Relaxed point defects in PtN2 (Pa-3)

Each is one defect in a periodic cell, named by the atoms that it adds and removes. Nearby atoms may have rearranged, and its site needn't be the most stable one. Unless it was free, the lattice is the bulk crystal's, which may come from another functional.

N in place of one Pt atom (N65Pt31, charge -2, atomic moments summing to 0.9 μB), loosely relaxed in r2SCAN:
96
Lattice="9.6409 0 0 0 9.6409 0 0 0 9.6409" pbc="T T T"
Pt 2.4 2.359 0.007
Pt 4.811 4.83 0.006
Pt 9.633 4.798 0.01
Pt 4.835 9.633 0.014
N 9.06 0.086 0.099
N 4.401 1.997 0.41
N 9.15 1.986 0.407
N 2.814 4.402 0.417
N 7.632 4.434 0.416
N 4.43 6.827 0.416
N 9.29 6.839 0.38
N 2.817 9.245 0.382
N 7.81 9.379 0.356
N 1.995 1.971 2.002
N 6.814 2.002 1.995
N 0.401 4.392 2.002
N 5.224 4.413 2.003
N 2.007 6.813 2.005
N 6.84 6.828 1.994
N 5.246 9.233 2
N 0.436 9.201 2.095
Pt 7.254 0.002 2.404
Pt 4.819 2.405 2.409
Pt 9.639 2.376 2.4
Pt 2.403 4.812 2.411
Pt 7.231 4.822 2.411
Pt 0.018 7.231 2.42
Pt 4.83 7.232 2.411
Pt 2.404 9.628 2.416
N 4.421 0.405 2.815
N 9.273 0.366 2.826
N 2.816 2.805 2.819
N 7.641 2.813 2.815
N 4.406 5.23 2.823
N 9.232 5.213 2.818
N 2.831 7.631 2.825
N 7.66 7.643 2.819
N 1.998 0.392 4.413
N 6.812 0.402 4.412
N 0.409 2.814 4.403
N 5.22 2.816 4.412
N 1.995 5.218 4.414
N 6.819 5.226 4.41
N 0.406 7.633 4.422
N 5.227 7.642 4.416
Pt 2.404 2.395 4.824
Pt 7.225 2.406 4.816
Pt 4.814 4.817 4.825
Pt 9.639 4.814 4.822
Pt 2.405 7.224 4.825
Pt 7.228 7.23 4.817
Pt 4.812 9.636 4.823
Pt 9.639 9.634 4.832
N 4.403 1.989 5.231
N 9.228 1.996 5.221
N 2.812 4.4 5.239
N 7.637 4.407 5.234
N 4.407 6.817 5.235
N 9.226 6.813 5.233
N 2.813 9.221 5.237
N 7.634 9.226 5.229
N 1.989 1.983 6.827
N 6.802 2.007 6.811
N 0.404 4.401 6.831
N 5.222 4.41 6.826
N 1.997 6.817 6.831
N 6.821 6.828 6.823
N 5.217 9.229 6.825
N 0.384 9.244 6.874
Pt 7.233 0.011 7.204
Pt 4.804 2.404 7.231
Pt 9.624 2.378 7.224
Pt 2.4 4.812 7.242
Pt 7.231 4.826 7.228
Pt 4.817 7.232 7.239
Pt 0.002 7.225 7.255
Pt 2.403 9.638 7.264
N 4.402 0.401 7.645
N 9.187 0.422 7.558
N 7.631 2.823 7.63
N 4.403 5.23 7.645
N 9.232 5.221 7.646
N 7.654 7.652 7.634
N 2.806 2.805 7.652
N 2.82 7.637 7.652
N 2.047 0.392 9.237
N 6.832 0.47 9.188
N 0.37 2.667 9.241
N 5.205 2.831 9.227
N 1.995 5.216 9.243
N 6.818 5.25 9.234
N 0.438 7.561 9.226
N 5.248 7.649 9.238
Pt 7.206 2.438 9.629
Pt 2.405 7.226 9.64
Pt 7.272 7.245 9.626

N in place of one Pt atom (N65Pt31, charge -4, atomic moments summing to 0.9 μB), loosely relaxed in r2SCAN:
96
Lattice="9.6409 0 0 0 9.6409 0 0 0 9.6409" pbc="T T T"
Pt 2.404 2.372 0.009
Pt 4.804 4.811 0.006
Pt 9.634 4.813 0.003
Pt 2.396 7.226 0.004
Pt 4.829 9.623 0.02
N 9.03 9.591 0.072
N 7.858 9.348 0.324
N 4.405 1.986 0.418
N 9.189 2.058 0.418
N 2.802 4.408 0.422
N 7.629 4.411 0.406
N 4.422 6.819 0.416
N 9.277 6.839 0.385
N 2.804 9.252 0.387
N 1.992 1.977 1.997
N 6.826 1.993 1.992
N 0.404 4.407 1.998
N 5.226 4.402 1.999
N 1.999 6.814 2.01
N 6.833 6.824 1.991
N 5.248 9.226 2
N 0.444 9.207 2.097
Pt 0.003 2.395 2.39
Pt 4.822 2.397 2.415
Pt 2.405 4.815 2.414
Pt 7.226 4.819 2.409
Pt 0.013 7.241 2.414
Pt 4.831 7.231 2.41
Pt 2.402 9.628 2.421
Pt 7.255 9.636 2.391
N 4.422 0.402 2.813
N 9.276 0.373 2.804
N 2.813 2.804 2.819
N 7.648 2.812 2.814
N 4.41 5.222 2.819
N 9.229 5.221 2.811
N 2.826 7.63 2.828
N 7.649 7.647 2.816
N 1.996 0.398 4.415
N 6.806 0.41 4.437
N 0.411 2.812 4.411
N 5.229 2.811 4.419
N 1.996 5.221 4.415
N 6.82 5.23 4.406
N 0.403 7.637 4.417
N 5.223 7.64 4.419
Pt 2.409 2.399 4.828
Pt 7.233 2.407 4.823
Pt 4.816 4.815 4.822
Pt 9.638 4.815 4.82
Pt 2.403 7.223 4.83
Pt 7.226 7.232 4.816
Pt 0.001 9.638 4.821
Pt 4.811 9.636 4.828
N 4.41 1.991 5.239
N 9.233 1.993 5.225
N 2.814 4.405 5.239
N 7.642 4.42 5.227
N 4.407 6.816 5.236
N 9.225 6.817 5.227
N 2.801 9.221 5.24
N 7.635 9.232 5.234
N 1.988 1.986 6.828
N 6.814 2.01 6.814
N 0.407 4.415 6.83
N 5.223 4.406 6.83
N 1.993 6.823 6.836
N 6.821 6.828 6.822
N 5.212 9.226 6.828
N 0.383 9.254 6.859
Pt 7.235 0.01 7.205
Pt 4.809 2.4 7.242
Pt 9.628 2.387 7.225
Pt 2.402 4.816 7.242
Pt 7.228 4.819 7.23
Pt 4.819 7.232 7.24
Pt 2.395 0.003 7.271
Pt 9.637 7.234 7.252
N 9.201 0.427 7.549
N 7.64 2.822 7.632
N 9.229 5.227 7.645
N 7.647 7.652 7.641
N 4.402 0.396 7.652
N 2.806 2.807 7.651
N 4.406 5.222 7.651
N 2.816 7.64 7.657
N 2.033 0.404 9.241
N 6.826 0.47 9.174
N 0.374 2.755 9.249
N 5.21 2.813 9.237
N 1.99 5.222 9.246
N 6.799 5.187 9.221
N 0.432 7.565 9.226
N 5.246 7.639 9.243
Pt 7.227 2.433 9.636
Pt 7.264 7.239 9.628
